Relaxed surfaces of W2TaCo2NiB3 (P21/c)

Miller indices refer to the conventional cell with roughly a = 6.6 Å, b = 6.6 Å, c = 8.7 Å, beta = 101.8°. A slab's termination, or an adsorbate's site, needn't be the most stable one. Unless it was free, the lattice is the bulk crystal's, which may come from another functional.

A (100) slab with B8Co10W8 beyond the crystal's formula (B56Co42Ni16Ta16W40), relaxed in r2SCAN:
170
Lattice="6.6349 0 0 0 17.3407 0 0 0 32.0044" pbc="T T F"
Co 3.566 17.198 7.874
B 2.436 1.025 8.924
B 0.821 5.282 9.011
B 2.503 9.591 9.016
B 0.806 13.908 9.013
W 2.101 15.965 9.219
W 1.181 3.055 9.289
W 2.122 7.354 9.288
W 1.2 11.66 9.286
Co 0.43 0.571 9.513
Co 2.867 4.936 9.527
Co 0.453 9.253 9.526
Co 2.854 13.58 9.51
Co 3.678 2.576 9.641
Co 6.285 6.89 9.645
Co 3.663 11.216 9.633
Co 6.285 15.543 9.609
B 5.737 2.147 9.897
B 4.233 6.483 9.884
B 5.714 10.795 9.889
W 4.518 0.129 9.969
W 5.478 4.458 9.998
W 4.472 8.774 9.992
W 5.489 13.089 9.996
B 4.236 15.062 10.044
B 2.515 3.411 11.098
B 0.8 7.744 11.104
B 2.524 12.074 11.096
B 0.773 16.418 11.086
Ta 2.157 1.051 11.285
Ta 1.161 5.39 11.327
Ta 2.161 9.715 11.326
Ta 1.152 14.052 11.323
Co 0.386 2.907 11.624
Co 2.929 7.242 11.628
Co 0.396 11.571 11.618
Co 2.939 15.933 11.563
Ni 6.255 0.611 11.817
Ni 3.698 4.945 11.812
Ni 6.254 9.28 11.81
Ni 3.696 13.622 11.791
W 4.5 2.493 12.099
W 5.446 6.835 12.108
W 4.506 11.168 12.101
W 5.455 15.499 12.107
B 4.175 0.154 12.286
B 5.764 4.483 12.276
B 4.188 8.815 12.276
B 5.77 13.14 12.279
B 0.85 1.515 13.254
B 2.479 5.848 13.266
B 0.841 10.182 13.262
B 2.48 14.517 13.251
W 2.147 3.493 13.434
W 1.169 7.829 13.438
W 2.15 12.165 13.431
W 1.172 16.503 13.42
Ni 2.936 1.036 13.771
Ni 0.379 5.37 13.782
Ni 2.94 9.705 13.779
Ni 0.381 14.04 13.775
Co 6.238 3.063 13.905
Co 3.708 7.397 13.913
Co 6.243 11.731 13.905
Co 3.703 16.066 13.883
Ta 5.463 0.607 14.284
Ta 4.493 4.937 14.288
Ta 5.461 9.273 14.286
Ta 4.492 13.608 14.277
B 4.141 2.594 14.466
B 5.808 6.93 14.467
B 4.144 11.265 14.463
B 5.812 15.601 14.46
B 0.805 3.949 15.365
B 2.509 8.284 15.371
B 0.81 12.618 15.363
B 2.511 16.955 15.357
W 1.166 1.627 15.581
W 2.151 5.96 15.592
W 1.165 10.295 15.585
W 2.153 14.632 15.578
Co 2.94 3.461 15.921
Co 0.379 7.795 15.922
Co 2.938 12.131 15.914
Co 0.383 16.465 15.91
Co 3.695 1.187 16.083
Co 6.252 5.524 16.094
Co 3.697 9.858 16.09
Co 6.256 14.194 16.083
W 5.469 3.021 16.423
W 4.482 7.356 16.426
W 5.47 11.694 16.419
W 4.484 16.028 16.412
B 5.83 0.699 16.639
B 4.124 5.034 16.647
B 5.825 9.37 16.641
B 4.126 13.705 16.634
B 2.494 2.054 17.539
B 0.823 6.388 17.544
B 2.491 10.724 17.541
B 0.826 15.059 17.537
Ta 1.172 4.041 17.72
Ta 2.143 8.38 17.727
Ta 1.174 12.716 17.718
Ta 2.142 17.052 17.716
Co 0.397 1.585 18.1
Co 2.932 5.922 18.122
Co 0.391 10.257 18.1
Co 2.927 14.592 18.091
Ni 3.699 3.612 18.234
Ni 6.254 7.949 18.229
Ni 3.695 12.284 18.226
Ni 6.256 16.619 18.223
W 4.488 1.155 18.57
W 5.463 5.486 18.584
W 4.485 9.824 18.573
W 5.466 14.16 18.566
B 5.793 11.807 18.743
B 4.156 16.141 18.739
B 5.785 3.133 18.751
B 4.155 7.471 18.754
B 0.871 0.165 19.728
B 2.46 4.494 19.718
B 0.865 8.849 19.726
B 2.447 13.173 19.728
W 2.135 2.155 19.905
W 1.18 6.49 19.898
W 2.129 10.821 19.903
W 1.188 15.154 19.896
Ni 0.38 4.037 20.188
Ni 2.939 8.367 20.213
Ni 0.381 12.709 20.195
Ni 2.937 17.044 20.192
Co 6.249 1.741 20.381
Co 3.696 6.056 20.441
Co 6.239 10.418 20.386
Co 3.705 14.746 20.377
Ta 4.478 3.597 20.719
Ta 5.483 7.937 20.681
Ta 4.474 12.274 20.678
Ta 5.474 16.599 20.677
B 4.12 1.237 20.906
B 5.861 5.571 20.918
B 4.111 9.914 20.908
B 5.835 14.245 20.9
W 1.157 0.19 22.006
W 2.117 4.519 22.036
B 2.399 6.927 21.96
W 1.146 8.899 22.009
W 2.163 13.215 22.012
B 0.898 2.501 22.107
B 0.921 11.194 22.116
B 2.402 15.506 22.12
Co 2.956 2.072 22.363
Co 0.35 6.445 22.395
Co 2.972 10.773 22.371
Co 0.35 15.099 22.359
Co 6.205 4.077 22.491
Co 3.781 8.409 22.494
Co 6.182 12.735 22.478
Co 3.768 17.053 22.478
W 5.454 1.593 22.716
W 5.435 10.328 22.719
W 4.513 14.635 22.716
W 4.533 6.024 22.786
B 5.829 8.081 22.992
B 4.132 12.398 22.989
B 5.814 16.707 22.993
B 4.199 3.623 23.08
Co 3.069 4.791 24.131
